Relaxed structures from a DFT study of the aqueous equilibrium C3H6NO2S⁻ ⇌ C3H5NO2S²⁻ + H⁺; ligand, in any protonation state: L-cysteinate

They can include metastable forms and fragments. Learned potentials proposed many of the starting structures.

A dissolved species (3 C, 5 H, 1 N, 2 O and 1 S atoms, charge -2, singlet), relaxed in B3LYP-D4 in a continuum of water:
12
pbc="F F F"
N 0.132 0.376 -1.51
C -0.336 0.332 -0.123
C -0.258 -1.08 0.509
S -1.172 -2.364 -0.443
C 0.447 1.315 0.767
O 1.65 1.566 0.472
O -0.155 1.777 1.78
H 1.152 0.294 -1.511
H -0.223 -0.474 -1.962
H -1.394 0.642 -0.102
H 0.808 -1.363 0.587
H -0.652 -1.021 1.536

A dissolved species (3 C, 5 H, 1 N, 2 O and 1 S atoms, charge -2, singlet), relaxed in B3LYP-D4 in a continuum of water:
12
pbc="F F F"
N -1.161 -0.324 0.898
C -0.186 0.303 0.011
C 1.207 -0.32 0.245
S 1.826 -0.134 1.97
C -0.551 0.166 -1.485
O -1.271 -0.796 -1.869
O -0.053 1.038 -2.259
H -0.76 -0.3 1.842
H -2.027 0.216 0.923
H -0.089 1.39 0.2
H 1.152 -1.391 -0.018
H 1.912 0.151 -0.457

A dissolved species with 12 outer waters (3 C, 29 H, 1 N, 14 O and 1 S atoms, charge -2, singlet), relaxed in B3LYP-D4 in a continuum of water:
48
pbc="F F F"
N -0.054 -0.191 -1.884
C 0.159 -0.223 -0.435
C 0.48 -1.627 0.116
S -0.92 -2.811 -0.037
C 1.279 0.739 -0.018
O 2.19 1.01 -0.85
O 1.243 1.178 1.168
H 0.837 -0.311 -2.368
H -0.634 -0.99 -2.149
H -0.76 0.13 0.056
H 1.359 -2.028 -0.416
H 0.749 -1.539 1.179
O 4.411 2.505 -0.423
H 5.157 1.889 -0.47
H 3.605 1.945 -0.576
O -3.657 -0.265 -2.601
H -3.029 0.488 -2.689
H -3.677 -0.451 -1.63
O 0.675 -5.47 0.671
H 0.161 -4.644 0.469
H 0.728 -5.488 1.639
O -0.828 0.68 2.869
H -0.066 0.796 2.247
H -1.011 -0.287 2.9
O -1.54 -2.026 2.957
H -2.498 -2.027 3.11
H -1.441 -2.351 2.02
O -2.245 -2.671 -3.032
H -1.819 -2.769 -2.149
H -2.746 -1.826 -2.958
O -2.916 1.484 1.339
H -2.163 1.239 1.941
H -3.619 1.796 1.928
O -1.73 1.785 -2.647
H -1.019 1.106 -2.394
H -1.48 2.097 -3.529
O 3.222 2.787 2.104
H 2.489 2.194 1.793
H 3.816 2.807 1.323
O -3.559 -0.9 0.078
H -3.324 -0.066 0.549
H -2.738 -1.45 0.096
O 3.502 -0.784 -2.481
H 3.712 -0.288 -3.286
H 3.001 -0.146 -1.921
O 2.154 5.273 2.525
H 2.54 4.371 2.384
H 2.005 5.329 3.48

A dissolved species with 12 outer waters (3 C, 29 H, 1 N, 14 O and 1 S atoms, charge -2, singlet), relaxed in B3LYP-D4 in a continuum of water:
48
pbc="F F F"
N -1.451 0.626 -1.888
C -1.429 0.587 -0.423
C -0.984 -0.768 0.167
S -2.038 -2.186 -0.339
C -0.493 1.668 0.133
O 0.593 1.886 -0.476
O -0.836 2.246 1.204
H -0.523 0.402 -2.256
H -2.072 -0.115 -2.222
H -2.445 0.81 -0.064
H 0.052 -0.964 -0.151
H -0.986 -0.695 1.264
O 2.259 0.266 -1.966
H 1.992 -0.685 -1.965
H 1.575 0.754 -1.451
O -4.877 -1.018 0.563
H -4.875 -1.105 1.528
H -4 -1.386 0.284
O 4.512 0.866 -0.589
H 5.102 1.344 -1.192
H 3.733 0.598 -1.147
O -0.177 0.923 3.616
H 0.801 1.024 3.577
H -0.486 1.351 2.791
O 2.598 1.238 3.403
H 2.701 1.691 2.524
H 2.916 1.883 4.053
O -2.224 3.115 -2.732
H -1.958 2.183 -2.452
H -3.007 2.991 -3.288
O 2.833 2.446 0.976
H 1.999 2.287 0.465
H 3.524 1.963 0.466
O -2.491 -3.309 2.617
H -2.339 -2.998 1.688
H -1.635 -3.673 2.889
O 1.633 -2.409 -2.166
H 1.415 -2.895 -1.339
H 0.786 -2.433 -2.667
O 0.674 -3.791 0.097
H -0.247 -3.438 -0.009
H 0.596 -4.738 -0.095
O 0.782 4.248 2.174
H 1.677 3.953 1.937
H 0.204 3.531 1.81
O -0.915 -2.477 -3.306
H -1.352 -2.426 -2.414
H -1.119 -3.368 -3.63

A dissolved species with 12 outer waters (3 C, 29 H, 1 N, 14 O and 1 S atoms, charge -2, singlet), relaxed in B3LYP-D4 in a continuum of water:
48
pbc="F F F"
N -0.713 0.373 -1.34
C -0.218 0.141 0.02
C 0.707 -1.087 0.156
S -0.108 -2.665 -0.315
C 0.514 1.379 0.554
O 1.241 2.046 -0.236
O 0.384 1.647 1.782
H 0.065 0.588 -1.967
H -1.118 -0.503 -1.683
H -1.089 -0.021 0.667
H 1.596 -0.939 -0.477
H 1.05 -1.156 1.2
O 3.336 3.594 0.584
H 4.026 3.332 -0.043
H 2.551 3.047 0.329
O 2.306 1.715 -2.69
H 1.702 2.138 -3.318
H 1.867 1.81 -1.806
O -1.934 0.958 3.086
H -2.589 0.808 2.363
H -1.096 1.189 2.616
O -1.112 -3.546 2.555
H -0.796 -3.289 1.646
H -2.013 -3.873 2.411
O -3.746 0.548 1.017
H -3.427 1.162 0.313
H -3.549 -0.351 0.664
O -2.683 2.189 -0.967
H -1.939 1.543 -1.209
H -3.246 2.236 -1.754
O -3.202 -1.998 0.017
H -2.23 -2.181 -0.11
H -3.582 -2.068 -0.872
O 4.167 -1.973 -1.13
H 3.678 -1.599 -1.907
H 5.028 -2.237 -1.486
O 2.788 -0.94 -3.259
H 2.565 0.001 -3.066
H 1.924 -1.411 -3.324
O -1.289 -1.412 4.375
H -1.536 -0.594 3.882
H -1.228 -2.119 3.695
O 0.394 -2.343 -3.398
H 0.193 -2.515 -2.434
H 0.576 -3.219 -3.771
O 0.881 4.129 2.79
H 0.734 3.23 2.401
H 0.17 4.233 3.438
